Relaxed point defects in Pb4WIr3O14 (R-3m)

Each is one defect in a periodic cell, named by the atoms that it adds and removes. Nearby atoms may have rearranged, and its site needn't be the most stable one. Unless it was free, the lattice is the bulk crystal's, which may come from another functional.

One O vacancy (Ir12O55Pb16W4), relaxed in r2SCAN:
87
Lattice="0 8.4489 6.0758 7.3169 -4.2244 6.0758 7.3169 4.2244 -6.0758" pbc="T T T"
Pb 3.72 2.147 -3.002
Pb 10.914 2.147 -3.002
Pb 7.317 8.378 -3.002
O 5.858 3.382 -2.538
O 8.776 3.382 -2.538
O 7.317 5.91 -2.538
O 7.317 1.496 -1.146
O 4.954 5.589 -1.146
O 9.68 5.589 -1.146
O 3.901 2.252 -0.675
O 10.733 2.252 -0.675
O 7.317 8.169 -0.675
Pb 3.657 0.014 -0.001
W 7.317 0.028 0.013
Pb 10.977 0.014 -0.001
Pb 1.84 3.16 -0.001
Pb 12.794 3.16 -0.001
W 3.683 6.323 0.013
W 10.951 6.323 0.013
Pb 5.5 9.5 -0.001
Pb 9.134 9.5 -0.001
Pb 5.607 3.237 0.064
Pb 9.027 3.237 0.064
Pb 7.317 6.199 0.064
O 1.371 0.791 1.092
O 5.972 0.752 1.139
O 8.662 0.752 1.139
O 13.263 0.791 1.092
O 3.637 4.796 1.139
O 10.997 4.796 1.139
O 4.982 7.126 1.139
O 9.652 7.126 1.139
O 7.317 11.09 1.092
O 3.671 0.415 2.543
O 10.963 0.415 2.543
O 5.096 2.942 2.547
O 9.538 2.942 2.547
O 2.195 2.971 2.543
O 12.439 2.971 2.543
O 7.317 6.789 2.547
O 5.841 9.287 2.543
O 8.793 9.287 2.543
Ir 1.838 1.061 3.011
Ir 12.796 1.061 3.011
Pb 7.317 4.224 3.008
Ir 7.317 10.552 3.011
Ir 5.491 1.045 3.081
Ir 9.143 1.045 3.081
Ir 3.65 4.233 3.081
Ir 10.984 4.233 3.081
Ir 5.476 7.396 3.081
Ir 9.158 7.396 3.081
O 5.848 -0.868 3.54
O 8.786 -0.868 3.54
O 2.172 5.499 3.54
O 12.462 5.499 3.54
O 3.641 8.043 3.54
O 10.993 8.043 3.54
O 7.317 1.674 3.582
O 5.109 5.499 3.582
O 9.525 5.499 3.582
O 7.317 -2.642 4.96
O 5.085 1.321 5.019
O 9.549 1.321 5.019
O 3.687 3.743 5.019
O 10.947 3.743 5.019
O 5.918 7.609 5.019
O 8.715 7.609 5.019
O 1.371 7.658 4.96
O 13.263 7.658 4.96
O 7.317 4.224 5.168
Pb 7.317 2.118 6.1
Pb 5.493 5.277 6.1
Pb 9.141 5.277 6.1
O 7.317 0.056 6.886
O 3.707 6.309 6.886
O 10.927 6.309 6.886
O 5.119 2.956 7.135
O 9.514 2.956 7.135
O 7.317 6.762 7.135
O 7.317 2.529 8.599
O 5.849 5.072 8.599
O 8.785 5.072 8.599
Ir 5.497 3.174 9.082
Ir 9.137 3.174 9.082
Ir 7.317 6.326 9.082
W 7.317 4.224 12.123
